Relaxed structures: amorphous SiO2/HfO2 with an oxide layer of 75% Ba and 25% Pa

Each slab has the added oxide between SiO2 below and HfO2 above. Learned potentials melted, quenched and relaxed it. DFT then relaxed only its middle, for up to 12 steps.

A slab (Ba6Hf24O107Pa2Si24), relaxed in r2SCAN:
163
Lattice="10.5 0 0 0 10.5 0 0 0 30" pbc="T T F"
O 1.267 0.123 5.38
O 0.49 7.967 5.484
O 6.557 0.323 5.574
O 2.345 2.781 5.552
O 9.202 10.196 5.621
O 3.813 0.568 5.692
O 9.549 5.747 5.873
Si 2.338 1.19 6.009
O 1.743 5.409 6.037
O 5.148 8.707 5.981
Si 0.176 9.542 5.952
O 7.135 4.186 6.198
Si 5.132 10.328 6.237
O 4.388 4.452 6.265
Si 0.481 6.482 6.27
O 7.004 6.656 6.293
Si 2.765 4.144 6.407
Si 7.849 10.387 6.505
Si 8.097 5.47 6.573
Si 6.256 7.944 6.912
Si 5.749 4.013 7.088
O 7.51 8.94 7.176
O 1.971 1.234 7.593
O 5.652 2.505 7.642
O 0.181 9.492 7.566
O 7.8 0.941 7.767
O 0.517 6.892 7.844
O 5.297 0.058 7.863
O 2.685 3.723 7.977
O 8.501 5.274 8.149
O 5.387 7.601 8.243
Si 6.307 1.23 8.414
O 5.978 4.854 8.479
Si 0.326 8.301 8.634
Si 2.272 2.344 8.723
Si 7.336 5.285 9.305
O 1.741 8.495 9.408
O 3.442 1.636 9.572
O 0.93 2.586 9.635
Si 5.781 7.656 9.826
O 9.728 8.008 9.752
O 7.15 6.78 9.876
O 6.343 1.54 9.986
O 6.122 9.159 10.355
O 7.919 4.429 10.547
Ba 0.553 5.364 10.567
O 4.694 6.963 10.757
Si 3.283 0.862 10.983
Si 2.044 8.715 10.991
O 2.991 4.911 11.097
O 3.301 9.739 11.053
Si 0.617 2.151 11.234
O 8.539 9.707 11.242
Si 9.647 8.583 11.298
O 1.875 1.199 11.604
Si 5.995 1.753 11.576
O 0.621 9.164 11.646
Si 3.614 6.218 11.726
O 2.37 7.343 11.749
Si 7 9.558 11.683
O 9.811 1.502 11.822
O 4.421 1.508 11.892
O 6.275 3.238 12.097
O 0.787 3.493 12.106
Si 7.506 4.321 12.176
O 9.221 7.333 12.229
O 6.647 0.489 12.332
O 7.088 5.8 12.679
O 6.833 8.375 12.743
O 8.651 3.791 13.095
O 4.078 6 13.249
Si 7.838 7.157 13.219
Ba 2.971 3.451 13.611
Hf 10.041 2.492 13.761
O 1.385 1.457 14.43
O 8.219 7.322 14.724
O 4.73 1.926 14.783
O 0.502 3.816 14.926
Si 3.993 6.158 14.946
Ba 3.722 9.957 14.971
O 9.437 1.436 15.278
O 2.408 5.983 15.309
O 4.649 7.551 15.316
O 4.783 4.842 15.542
Ba 10.05 8.625 16.317
Pa 0.748 1.646 16.501
Hf 0.995 5.04 16.495
Pa 5.029 2.683 16.576
O 7.006 3.131 16.69
O 2.717 3.204 16.844
O 10.168 6.324 16.832
Ba 6.744 6.598 16.79
O 1.786 10.335 16.771
O 4.415 0.588 17.089
O 10.28 3.53 17.451
O 9.677 0.914 17.984
Hf 8.421 3.024 18.239
O 1.951 5.364 18.383
O 4.944 7.668 18.413
O 7.32 8.778 18.542
Hf 3.186 0.108 18.628
O 1.761 1.676 18.686
O 7.255 1.413 18.805
O 7.568 4.81 18.789
O 2.447 8.696 18.825
O 9.986 8.559 18.949
Hf 2.814 3.56 18.951
O 4.37 2.21 19.108
O 4.418 4.867 19.086
Hf 8.563 10.172 19.201
Hf 3.33 6.806 19.25
O 4.746 10.197 19.885
O 9.498 2.966 19.995
Ba 9.965 5.632 19.973
Hf 5.933 8.461 20.047
Hf 6.091 5.206 20.249
Hf 5.891 1.441 20.262
Hf 0.468 1.703 20.33
Hf 0.925 8.867 20.257
O 9.959 10.468 20.634
O 2.027 0.044 20.651
O 1.863 3.314 20.687
O 4.642 6.87 20.734
O 7.252 6.851 20.692
O 1.774 7.029 20.681
O 6.638 3.327 20.754
O 7.154 10.28 20.756
O 0.682 1.637 22.378
O 5.928 1.643 22.384
O 0.673 5.141 22.382
O 5.926 5.137 22.369
O 0.675 8.632 22.384
O 5.928 8.633 22.377
O 3.206 1.635 22.577
O 8.455 1.639 22.572
O 3.2 5.137 22.57
O 8.453 5.14 22.581
O 3.203 8.635 22.572
O 8.454 8.64 22.585
Hf 2.09 3.386 22.861
Hf 7.339 3.39 22.862
Hf 2.085 6.886 22.866
Hf 7.341 6.888 22.862
Hf 2.091 10.386 22.863
Hf 7.342 10.389 22.867
Hf 4.674 1.637 23.966
Hf 9.925 1.639 23.961
Hf 4.676 5.136 23.954
Hf 9.924 5.138 23.969
Hf 4.674 8.634 23.959
Hf 9.926 8.638 23.971
O 0.719 3.39 24.334
O 5.968 3.393 24.334
O 0.718 6.889 24.344
O 5.967 6.883 24.33
O 0.719 10.388 24.334
O 5.968 10.386 24.335
O 3.528 3.388 24.387
O 8.777 3.387 24.391
O 3.527 6.886 24.386
O 8.776 6.889 24.396
O 3.528 10.384 24.39
O 8.779 10.395 24.395

A slab (Ba6Hf24O107Pa2Si24), relaxed in r2SCAN:
163
Lattice="10.5 0 0 0 10.5 0 0 0 30" pbc="T T F"
O 7.506 3.908 5.198
O 5.923 6.235 5.388
O 10.264 2.8 5.475
Si 8.931 3.667 5.984
O 4.933 3.802 6.031
Si 6.281 4.722 5.959
O 3.517 6.931 6.017
O 5.306 8.948 6.03
O 1.143 0.468 6.106
O 2.437 2.69 6.112
O 4.754 1.205 6.323
O 9.44 5.187 6.294
Si 5.055 7.336 6.253
Si 0.943 2.064 6.391
O 1.452 8.335 6.512
Si 3.985 2.627 6.66
O 1.377 5.684 6.837
Si 2.263 7.018 7.02
Si 4.836 10.209 6.988
Si 1.723 9.815 7.09
O 8.547 2.899 7.367
O 6.855 5.044 7.448
O 3.308 9.922 7.416
Si 10.419 5.594 7.515
O 5.298 7.05 7.84
O 0.447 2.175 7.96
O 3.798 2.827 8.265
O 10.167 6.987 8.292
O 5.816 10.239 8.294
Si 6.586 6.3 8.433
Si 9.658 3 8.545
O 7.691 7.498 8.498
O 1.031 9.946 8.512
O 2.628 7.058 8.6
O 10.247 4.505 8.698
Si 4.99 1.591 8.981
O 6.512 2.101 9.149
O 8.781 0.367 9.301
Si 9.072 7.337 9.407
Si 10.291 10.149 9.6
Si 7.873 1.584 9.966
O 8.977 2.759 9.954
O 6.325 5.849 9.956
O 9.675 8.688 10.1
O 4.265 0.966 10.239
Si 2.636 7.313 10.181
O 8.78 6.239 10.578
O 3.087 8.745 10.595
O 0.451 0.468 10.79
O 3.585 6.117 10.929
Ba 5.52 8.747 10.882
O 1.278 6.669 10.961
Si 7.304 5.774 11.298
O 7.36 1.506 11.492
O 7.186 4.217 11.789
Si 4.185 1.174 11.9
Si 2.327 5.742 11.904
O 5.021 2.589 12.06
O 1.927 4.204 12.107
Si 1.011 0.819 12.285
O 2.607 1.285 12.283
Si 6.627 2.774 12.319
O 7.054 6.933 12.354
O 4.844 10.431 12.634
O 0.263 2.22 12.695
Ba 10.097 7.625 12.936
Si 0.856 3.631 13.23
O 0.795 10.057 13.234
O 2.342 6.576 13.286
O 10.292 4.824 13.53
O 6.955 2.576 13.867
O 1.566 3.403 14.685
O 3.894 4.956 14.72
Ba 2.967 9.988 14.732
Si 3.069 6.35 14.787
O 4.698 1.768 14.9
O 4.031 7.612 15.011
Si 6.297 1.818 15.167
O 7.199 0.501 15.529
Ba 6.42 8.194 15.516
Hf 3.439 3.199 15.578
O 9.258 6.896 15.608
O 1.71 6.222 15.704
Pa 10.297 5.101 15.795
O 9.007 3.517 16.015
O 2.54 1.528 16.469
O 6.55 2.684 16.524
O 10.137 0.838 16.604
Hf 8.4 1.744 16.947
O 2.333 9.084 17.225
O 3.743 3.908 17.347
O 0.699 3.948 17.388
Hf 1.021 1.916 17.549
O 5.343 9.198 17.599
Ba 10.172 8.909 17.835
Ba 6.465 4.41 18.452
O 8.058 0.478 18.617
O 9.213 2.651 18.638
Pa 3.419 9.714 18.721
O 1.339 0.45 18.936
O 8.815 5.512 18.948
O 4.516 6.066 18.891
O 4.984 0.775 19.034
Hf 3.094 4.615 19.068
O 1.323 5.718 19.149
O 7.719 8.106 19.143
Hf 6.554 9.708 19.163
O 1.654 2.997 19.436
Hf 10.321 4.247 19.472
O 4.284 3.449 20.112
O 2.682 8.203 20.077
O 5.098 8.795 20.225
O 10.169 7.996 20.256
O 6.896 2.803 20.437
Hf 8.494 1.613 20.501
Hf 8.506 6.806 20.465
Hf 4.764 6.916 20.647
Hf 1.248 1.464 20.738
Hf 5.118 1.817 20.714
Hf 1.29 6.976 20.713
O 10.103 2.874 20.957
O 6.598 6.039 20.985
O 6.787 0.297 21.059
O 10.109 0.338 21.131
O 3.148 0.665 21.078
O 3.098 5.723 21.136
O 10.153 5.56 21.159
O 1.395 1.591 22.789
O 4.896 1.595 22.789
O 8.396 1.59 22.79
O 1.394 6.838 22.773
O 4.892 6.842 22.772
O 8.398 6.839 22.776
O 1.395 4.309 22.973
O 4.897 4.314 22.976
O 8.399 4.309 22.971
O 1.395 9.564 22.98
O 4.897 9.567 22.983
O 8.395 9.563 22.98
Hf 3.145 0.178 23.271
Hf 6.647 0.179 23.273
Hf 10.145 0.178 23.271
Hf 3.145 5.425 23.254
Hf 6.649 5.425 23.252
Hf 10.147 5.426 23.255
Hf 1.396 2.841 24.371
Hf 4.897 2.843 24.37
Hf 8.398 2.843 24.37
Hf 1.394 8.084 24.362
Hf 4.895 8.085 24.362
Hf 8.395 8.087 24.363
O 3.147 1.543 24.746
O 6.647 1.546 24.748
O 10.149 1.544 24.747
O 3.144 6.788 24.73
O 6.644 6.791 24.726
O 10.149 6.789 24.731
O 3.145 3.986 24.787
O 6.649 3.988 24.785
O 10.146 3.988 24.789
O 3.144 9.229 24.791
O 6.646 9.231 24.795
O 10.143 9.231 24.793

A slab (Ba6Hf24O107Pa2Si24), relaxed in r2SCAN:
163
Lattice="10.5 0 0 0 10.5 0 0 0 30" pbc="T T F"
O 0.204 5.249 5.362
O 2.096 7.242 5.495
O 9.776 2.42 5.617
O 10 7.893 5.717
O 7.37 8.236 5.7
O 7.091 1.838 5.762
O 4.869 7.239 5.831
O 8.949 10.359 5.826
Si 0.604 6.722 5.982
Si 8.625 1.405 6.248
Si 10.411 3.842 6.199
Si 3.409 7.758 6.34
Si 8.78 8.806 6.299
O 4.255 3.054 6.367
O 3.461 9.398 6.364
Si 5.748 2.313 6.65
Si 6.324 7.329 6.553
O 7.015 5.874 6.742
O 1.421 3.504 6.782
O 9.135 4.276 7.111
O 5.224 0.851 7.171
Si 2.862 2.906 7.288
Si 3.783 0.12 7.395
O 2.651 1.291 7.358
O 6.499 3.457 7.522
Si 7.624 4.631 7.566
O 0.657 6.54 7.6
O 3.221 7.095 7.818
O 8.755 1.414 7.892
O 8.639 8.682 7.947
O 6.136 8.044 8.016
Si 1.826 6.92 8.641
O 3.176 3.6 8.747
Si 7.291 8.768 8.906
O 3.758 9.966 8.856
O 7.843 4.937 9.13
O 7.026 10.352 9.154
O 1.501 8.4 9.25
Si 8.137 1.058 9.371
O 1.861 5.708 9.726
O 7.408 2.396 9.853
Si 2.505 9.618 9.881
Si 2.612 4.242 10.107
O 1.688 0.473 10.172
Ba 9.702 6.582 10.315
O 7.413 7.99 10.33
Si 7.814 3.854 10.422
O 9.171 0.637 10.531
O 1.558 3.164 10.639
O 9.243 4.172 11.01
O 3.708 4.514 11.223
O 3.025 8.911 11.192
Si 1.878 1.663 11.334
O 6.606 4.148 11.437
Si 6.831 7.96 11.921
O 5.414 8.701 11.991
Si 9.629 0.835 12.129
O 3.24 1.55 12.089
O 0.515 1.668 12.23
O 3.808 6.725 12.348
O 6.908 6.449 12.432
Si 3.851 8.312 12.443
O 10.122 9.846 12.559
Si 3.712 5.163 12.743
O 10.001 7.192 12.702
O 7.825 8.846 12.794
Si 6.648 4.887 12.882
O 8.559 1.602 13.042
Ba 0.095 4.363 13.112
Si 9.39 8.572 13.238
O 5.13 4.729 13.47
Ba 5.12 0.563 13.578
O 2.477 4.888 13.677
O 3.445 8.936 13.822
O 7.741 4.284 13.878
O 9.475 8.664 14.832
Hf 8.371 2.54 14.969
O 10.297 3.153 15.286
Ba 1.621 7.548 15.349
O 6.47 1.808 15.38
O 8.817 0.699 15.778
O 5.731 9.681 15.808
O 6.525 6.503 16.076
Si 9.433 9.702 16.145
O 10.124 5.742 16.273
Ba 4.892 3.892 16.465
O 2.485 5.44 16.632
O 0.435 9.63 16.638
O 7.871 3.643 16.686
Hf 1.02 4.114 16.662
Hf 6.899 0.453 16.916
O 8.155 9.202 17.012
O 2.438 2.708 17.073
Pa 8.165 5.805 17.133
Hf 5.729 8.159 17.108
O 3.882 7.574 17.349
Ba 2.615 9.973 17.929
O 6.032 1.921 18.146
O 7.121 7.384 18.445
O 5.677 9.895 18.37
O 6.414 4.733 18.542
O 1.431 7.704 18.539
O 8.378 1.151 18.631
Hf 2.749 6.191 18.632
O 0.849 1.335 18.717
O 1.121 4.483 18.658
O 9.049 4.665 18.684
Hf 7.687 3.075 18.894
Hf 2.442 2.672 19.133
O 3.752 4.201 19.127
O 3.707 1.206 19.667
Hf 5.624 0.862 19.928
O 4.235 6.575 19.859
O 9.322 9.257 19.915
Pa 10.015 0.892 20.147
Hf 5.323 5.005 20.221
Hf 0.44 8.009 20.242
Hf 7.691 8.006 20.216
Hf 10.364 4.698 20.287
O 9.38 6.675 20.252
O 9.175 2.912 20.401
O 6.418 2.781 20.563
O 1.417 6.178 20.682
O 1.231 9.858 20.672
O 1.274 2.957 20.76
O 6.778 6.293 20.831
O 6.768 9.806 20.757
O 0.12 1.071 22.378
O 5.368 1.07 22.379
O 0.119 4.569 22.376
O 5.368 4.57 22.381
O 0.118 8.075 22.377
O 5.369 8.069 22.377
O 2.648 1.074 22.573
O 7.897 1.067 22.578
O 2.647 4.573 22.575
O 7.895 4.566 22.575
O 2.646 8.075 22.57
O 7.896 8.071 22.576
Hf 1.533 2.823 22.861
Hf 6.782 2.817 22.864
Hf 1.533 6.325 22.858
Hf 6.783 6.319 22.863
Hf 1.53 9.824 22.859
Hf 6.782 9.82 22.864
Hf 4.116 1.071 23.964
Hf 9.37 1.069 23.966
Hf 4.119 4.572 23.966
Hf 9.37 4.568 23.962
Hf 4.116 8.073 23.961
Hf 9.369 8.072 23.964
O 0.164 2.823 24.334
O 5.413 2.82 24.338
O 0.165 6.324 24.331
O 5.415 6.324 24.337
O 0.16 9.824 24.334
O 5.407 9.82 24.332
O 2.971 2.824 24.39
O 8.223 2.82 24.391
O 2.973 6.324 24.385
O 8.225 6.318 24.386
O 2.966 9.824 24.389
O 8.218 9.82 24.397

A slab (Ba6Hf24O107Pa2Si24), relaxed in r2SCAN:
163
Lattice="10.5 0 0 0 10.5 0 0 0 30" pbc="T T F"
O 7.592 0.254 5.434
O 5.003 0.852 5.424
O 8.409 8.034 5.439
O 2.281 0.068 5.71
O 10.147 10.115 5.66
O 7.334 5.437 5.811
O 4.732 4.597 5.873
O 6.743 2.852 5.979
Si 8.635 9.6 5.961
Si 6.46 1.243 6.094
O 2.041 4.934 6.147
Si 3.574 0.929 6.222
O 3.147 2.494 6.177
O 9.927 5.965 6.244
Si 8.407 6.592 6.269
Si 6.264 4.363 6.429
Si 3.355 4.049 6.562
Si 0.918 10.482 6.608
Si 0.693 5.272 7.015
O 0.814 1.424 7.33
O 8.428 9.501 7.57
O 3.861 0.274 7.698
O 6.341 0.931 7.686
O 0.218 3.897 7.68
O 7.872 6.981 7.761
O 0.94 9.397 7.812
O 5.873 8.886 7.877
O 6.105 4.55 8.061
O 3.555 4.084 8.188
O 1.153 6.205 8.242
Si 7.405 8.448 8.266
Si 5.293 10.36 8.339
Si 0.314 2.493 8.421
O 9.287 2.164 8.814
Si 4.897 4.13 9.101
Si 0.596 9.456 9.413
O 5.42 2.722 9.739
O 1.187 2.62 9.783
Si 1.152 6.594 9.803
O 9.738 10.27 9.766
O 0.341 7.977 9.929
O 7.547 8.492 9.873
O 4.989 10.373 9.905
Si 9.065 1.184 10.07
O 2.693 6.834 10.296
O 1.745 10.113 10.346
O 7.495 1.036 10.395
O 4.588 5.005 10.38
O 5.363 7.434 10.616
O 0.272 5.579 10.685
Si 6.36 2.104 10.888
Si 4.134 6.455 10.996
Si 6.758 8.046 11.249
O 9.859 1.765 11.402
Si 0.848 2.487 11.381
Si 4.977 10.327 11.518
O 7.163 3.169 11.733
O 5.344 1.365 11.938
Si 2.014 10.418 11.934
O 2.026 1.566 12.013
O 6.206 9.432 11.996
O 3.567 9.909 12.175
O 0.914 3.819 12.269
Si 10.474 5.21 12.261
O 7.685 7.451 12.37
O 8.957 4.687 12.542
O 4.004 6.228 12.539
Ba 4.007 3.723 13.036
Si 7.854 3.664 13.125
O 1.065 9.819 13.053
O 0.22 6.357 13.303
Ba 8.67 10.069 13.309
Ba 2.385 7.489 13.922
O 8.649 2.538 14.05
O 6.68 4.28 14.005
O 2.48 5.009 14.615
Ba 8.156 6.369 14.793
O 6.894 10.459 14.845
O 0.628 2.712 15.16
O 3.35 2.388 15.263
Si 9.555 2.703 15.494
Ba 1.562 0.246 15.914
Ba 6.128 2.563 16.028
Pa 2.318 3.877 16.194
O 9.087 4.093 16.218
O 9.268 1.306 16.291
O 5.316 8.031 16.342
O 2.455 8.272 16.305
O 8.384 8.312 16.473
Hf 6.595 9.539 16.477
O 4.258 4.517 16.74
O 5.095 0.38 17.029
Pa 3.757 7.983 17.811
O 10.409 6.295 18.05
O 0.081 2.783 18.148
O 10.347 9.752 18.135
O 2.735 2.666 18.215
O 2.576 5.955 18.192
O 7.916 6.077 18.18
O 2.613 10.063 18.241
O 7.692 10.198 18.154
O 7.968 2.769 18.304
Hf 9.213 7.927 18.288
Hf 9.316 1.089 18.431
Hf 9.311 4.472 18.401
O 5.225 2.778 18.468
Hf 4.146 0.979 18.706
Hf 4.175 4.587 18.785
O 5.121 6.448 18.796
O 5.114 9.239 19.055
Hf 1.405 2.745 19.799
Hf 6.807 6.125 19.827
Hf 1.308 6.299 19.752
Hf 1.309 9.733 19.776
O 0.263 1.018 19.944
Hf 6.707 2.752 19.874
O 0.27 4.526 19.913
O 0.131 8 19.935
Hf 6.75 9.903 19.902
O 2.681 7.99 20.087
O 7.824 8.029 20.054
O 5.568 1.027 20.165
O 5.638 4.483 20.219
O 8.14 4.508 20.24
O 2.789 1.04 20.328
O 8.126 1.035 20.284
O 2.803 4.44 20.301
O 1.668 2.76 21.933
O 6.916 2.763 21.944
O 1.665 6.264 21.937
O 6.912 6.266 21.95
O 1.663 9.755 21.933
O 6.911 9.759 21.946
O 4.197 2.759 22.134
O 9.444 2.761 22.138
O 4.195 6.259 22.131
O 9.441 6.261 22.138
O 4.192 9.757 22.139
O 9.44 9.756 22.142
Hf 3.083 1.008 22.416
Hf 8.331 1.008 22.428
Hf 3.081 4.508 22.416
Hf 8.329 4.509 22.431
Hf 3.078 8.007 22.419
Hf 8.325 8.009 22.432
Hf 0.421 2.757 23.521
Hf 5.666 2.757 23.528
Hf 0.416 6.257 23.524
Hf 5.66 6.258 23.531
Hf 0.419 9.755 23.523
Hf 5.665 9.757 23.531
O 1.714 1.005 23.887
O 6.961 1.01 23.899
O 1.714 4.504 23.89
O 4.518 4.511 23.947
O 6.961 4.506 23.905
O 1.714 8.01 23.897
O 6.961 8.013 23.91
O 4.519 1.009 23.95
O 9.774 1.009 23.95
O 9.773 4.511 23.952
O 4.517 8.005 23.95
O 9.772 8.005 23.954

A slab (Ba6Hf24O107Pa2Si24), relaxed in r2SCAN:
163
Lattice="10.5 0 0 0 10.5 0 0 0 30" pbc="T T F"
O 1.678 7.81 5.307
O 2.26 10.498 5.54
O 1.025 2.388 5.749
O 1.518 5.007 5.804
O 9.948 6.637 5.772
O 4.038 8.484 5.959
O 7.526 5.428 6.078
Si 1.042 6.544 6.088
Si 2.509 8.99 6.065
Si 2.102 1.363 6.415
O 3.497 2.172 6.405
O 5.216 6.1 6.439
O 5.747 3.474 6.479
Si 0.705 3.779 6.524
O 9.637 4.157 6.498
O 5.687 0.768 6.565
Si 9.001 5.64 6.626
Si 6.244 4.941 6.925
Si 4.978 2.168 7.019
Si 4.938 7.596 6.967
O 6.199 8.6 7.239
O 2.074 9.091 7.617
O 1.365 6.654 7.687
Si 6.011 10.142 7.706
O 1.629 1.094 7.963
O 0.963 3.523 8.126
O 8.922 6.267 8.118
O 4.189 7.248 8.335
O 7.383 0.137 8.374
O 9.574 1.588 8.423
O 6.573 4.87 8.532
Si 1.471 7.997 8.613
O 4.911 2.234 8.662
O 4.709 10.22 8.732
Si 0.591 2.062 8.767
O 10.448 8.305 9.04
Si 8.236 1.189 9.242
O 7.513 2.6 9.41
Si 9.436 7.073 9.386
Si 4.451 1.043 9.649
Si 6.774 3.947 9.893
Si 3.888 7.246 9.943
O 2.301 7.727 9.958
O 2.972 1.345 10.167
O 8.206 7.709 10.233
O 0.786 2.115 10.374
O 10.149 5.951 10.369
O 8.584 0.551 10.666
O 4.043 5.887 10.701
O 5.557 3.636 10.832
O 4.683 8.37 10.842
O 7.838 4.786 10.907
O 5.332 0.767 10.992
Ba 1.929 4.616 11.114
Si 1.833 1.129 11.404
Si 9.251 5.224 11.591
Si 8.168 7.836 11.846
O 0.515 0.17 11.857
Si 9.384 0.267 12.028
O 2.924 10.463 12.121
Si 4.475 0.351 12.294
O 8.922 9.174 12.316
O 10.094 4.204 12.419
O 6.671 7.593 12.381
Si 5.168 8.169 12.362
O 8.948 6.575 12.529
O 2.164 2.355 12.567
Ba 5.622 4.794 12.864
O 5.269 9.642 13.035
O 8.988 1.12 13.307
O 4.342 7.218 13.334
O 4.598 1.571 13.37
Si 3.14 2.134 13.916
O 1.99 6.316 13.998
Ba 0.34 8.327 14.019
O 3.529 3.5 14.628
Si 3.299 6.952 14.627
Ba 6.885 0.553 14.794
O 2.349 1.05 14.78
Ba 10.358 2.564 14.899
O 6.337 3.536 15.225
O 8.545 9.112 15.215
O 3.045 8.356 15.422
O 4.262 5.989 15.593
O 0.469 9.504 16.323
Pa 4.899 4.001 16.429
Pa 2.37 10.282 16.651
O 8.231 0.948 16.893
O 4.359 0.142 17.023
Hf 8.97 9.548 17.011
O 1.104 1.562 17.065
O 3.682 2.728 17.38
Ba 4.728 7.664 17.633
O 7.371 8.347 17.725
O 6.239 2.921 18.262
O 2.322 8.634 18.413
O 6.469 5.709 18.524
O 2.608 5.807 18.633
O 9.842 8.221 18.605
O 9.645 2.915 18.686
O 9.813 5.727 18.716
O 9.72 0.308 18.792
O 6.316 0.375 18.812
Hf 4.619 1.531 18.778
O 2.685 0.686 18.916
Hf 7.954 1.718 18.874
Hf 0.786 1.704 18.995
Hf 8.118 6.942 18.969
Hf 1.037 7.064 19.093
O 4.358 3.287 19.938
O 4.584 8.613 20.032
O 1.207 3.355 20.081
Hf 6.177 4.449 20.096
Hf 9.717 4.34 20.195
Hf 2.792 9.614 20.235
O 7.849 3.264 20.316
Hf 2.857 4.635 20.256
Hf 9.769 9.546 20.347
O 7.938 8.418 20.393
Hf 6.266 9.627 20.351
O 1.048 8.437 20.596
O 0.914 0.483 20.722
O 8.06 0.516 20.704
O 4.546 0.557 20.706
O 8.031 5.741 20.686
O 1.003 5.796 20.735
O 4.568 5.687 20.761
O 2.763 4.599 22.379
O 6.266 4.599 22.38
O 9.766 4.601 22.382
O 2.765 9.849 22.368
O 6.263 9.852 22.369
O 9.766 9.855 22.367
O 2.764 1.876 22.563
O 6.265 1.876 22.566
O 9.765 1.88 22.564
O 2.765 7.123 22.574
O 6.266 7.124 22.572
O 9.765 7.126 22.562
Hf 1.014 0.761 22.85
Hf 4.513 0.76 22.848
Hf 8.015 0.763 22.849
Hf 1.014 6.009 22.863
Hf 4.515 6.01 22.864
Hf 8.016 6.009 22.864
Hf 9.766 8.597 23.949
Hf 2.765 3.342 23.958
Hf 6.265 3.342 23.96
Hf 9.765 3.342 23.962
Hf 2.765 8.598 23.955
Hf 6.266 8.598 23.955
O 1.016 4.635 24.335
O 4.513 4.635 24.333
O 8.014 4.635 24.337
O 1.014 9.888 24.321
O 4.513 9.889 24.322
O 8.011 9.888 24.318
O 1.015 2.192 24.381
O 4.513 2.193 24.379
O 8.015 2.193 24.383
O 1.01 7.448 24.384
O 4.515 7.448 24.387
O 8.019 7.449 24.384

A slab (Ba6Hf24O107Pa2Si24), relaxed in r2SCAN:
163
Lattice="10.5 0 0 0 10.5 0 0 0 30" pbc="T T F"
O 0.426 2.668 5.315
O 3.056 2.138 5.437
O 5.72 2.302 5.38
O 8.345 2.953 5.467
O 6.562 4.777 5.945
Si 6.883 3.196 6.075
Si 4.426 1.811 6.228
Si 9.728 3.36 6.175
Si 1.737 2.535 6.27
O 10.031 4.957 6.3
O 4.343 6.039 6.27
O 3.531 8.483 6.348
O 1.696 6.511 6.449
O 4.562 0.267 6.604
Si 3.181 6.99 6.85
O 1.871 3.975 7.039
Si 5.746 5.693 6.994
Si 0.891 5.282 7.14
O 1.403 1.349 7.347
O 6.633 6.939 7.482
Si 4.098 9.515 7.471
O 4.299 2.592 7.651
O 6.863 2.815 7.67
O 9.836 2.84 7.73
O 9.449 0.381 8.204
Si 0.095 1.511 8.302
O 5.412 4.876 8.356
O 5.341 8.984 8.36
Si 5.512 3.273 8.47
O 3.284 7.019 8.484
O 7.892 8.933 8.532
O 2.936 9.624 8.622
O 0.522 5.616 8.679
Si 6.588 8.017 8.686
O 10.226 8.25 8.86
Si 9.235 9.54 9.157
Si 0.244 6.92 9.634
Si 2.905 8.217 9.558
O 0.544 1.717 9.824
O 5.563 2.848 10.019
O 6.47 7.376 10.152
O 1.608 7.57 10.301
O 3.106 1.912 10.427
O 9.728 6.307 10.745
O 9.149 10.01 10.674
O 4.043 8.259 10.769
Si 1.637 1.415 11.015
Si 4.447 2.394 11.15
Si 5.349 7.418 11.286
O 1.867 10.341 11.331
Ba 7.872 1.571 11.673
O 4.988 5.946 11.702
O 5.231 1.31 12.021
O 3.953 3.637 12.089
O 1.148 2.182 12.329
Si 9.519 6.379 12.38
O 8.517 7.675 12.505
O 5.906 8.22 12.62
Si 4.861 4.776 12.821
Ba 0.031 9.487 12.824
Ba 3.804 10.024 12.878
O 6.333 4.063 12.974
O 0.435 6.563 13.042
O 8.671 5.147 13.07
Si 7.4 8.556 13.29
O 7.759 10.091 13.271
Ba 1.598 4.283 13.754
Si 7.547 4.42 14.025
O 4.15 5.261 14.141
O 8.22 2.926 14.302
O 7.398 7.93 14.821
O 3.09 0.559 15.185
O 10.152 8.124 15.191
O 10.496 2.034 15.313
O 6.907 4.972 15.368
O 2.836 8.285 15.457
Si 9.006 2.525 15.722
Si 8.671 8.011 15.892
O 2.754 3.149 15.978
Ba 5.078 6.808 16.015
Si 3.197 9.746 16.124
Ba 5.501 2.423 16.226
O 8.092 1.436 16.479
Hf 1.07 7.757 16.549
O 9.128 3.823 16.694
O 8.544 9.33 16.744
Pa 1.594 1.825 16.777
O 1.507 5.911 16.841
O 8.782 6.717 16.831
O 4.658 9.751 16.802
O 1.731 9.867 16.93
Hf 8.212 0.169 18.123
Pa 8.38 5.114 18.231
O 6.378 1.139 18.335
O 0.761 3.113 18.313
O 10.383 0.708 18.372
O 3.033 1.04 18.42
O 6.452 6.331 18.365
O 0.363 8.256 18.416
O 6.58 3.711 18.518
O 3.58 6.227 18.513
O 3.488 3.697 18.707
Hf 1.789 4.998 18.686
O 6.783 9.195 18.735
O 10.319 5.567 18.912
O 3.248 8.957 18.852
Hf 4.985 10.155 18.917
Hf 1.473 9.995 19.089
Hf 5.069 5.014 19.213
O 8.466 1.14 19.953
Hf 6.775 2.304 20.09
Hf 10.336 2.255 20.054
O 8.375 6.337 20.071
Hf 6.88 7.715 20.126
Hf 3.208 2.277 20.172
Hf 10.275 7.287 20.182
Hf 3.368 7.483 20.211
O 4.932 1.129 20.335
O 1.702 6.313 20.27
O 1.488 1.046 20.449
O 8.623 3.57 20.378
O 1.554 3.62 20.612
O 5.127 6.397 20.608
O 8.695 8.73 20.584
O 5.074 8.903 20.598
O 5.113 3.619 20.686
O 1.461 8.782 20.682
O 3.327 2.44 22.271
O 6.835 2.438 22.274
O 10.325 2.44 22.274
O 3.326 7.692 22.264
O 6.83 7.687 22.266
O 10.324 7.691 22.263
O 3.324 4.964 22.467
O 6.827 4.964 22.466
O 10.323 4.965 22.466
O 3.329 10.218 22.46
O 6.828 10.215 22.455
O 10.324 10.218 22.458
Hf 1.575 9.104 22.744
Hf 5.077 9.101 22.747
Hf 8.576 9.098 22.744
Hf 8.575 3.847 22.761
Hf 1.572 3.851 22.757
Hf 5.075 3.852 22.758
Hf 10.323 6.439 23.85
Hf 3.328 1.187 23.853
Hf 6.828 1.18 23.853
Hf 10.325 1.183 23.853
Hf 3.323 6.44 23.85
Hf 6.826 6.437 23.852
O 1.577 2.478 24.228
O 5.075 2.478 24.227
O 8.576 2.475 24.236
O 1.572 7.731 24.216
O 5.071 7.732 24.222
O 8.575 7.73 24.222
O 1.575 0.036 24.273
O 5.08 0.036 24.276
O 8.574 0.031 24.274
O 1.572 5.29 24.28
O 5.075 5.292 24.28
O 8.573 5.288 24.283
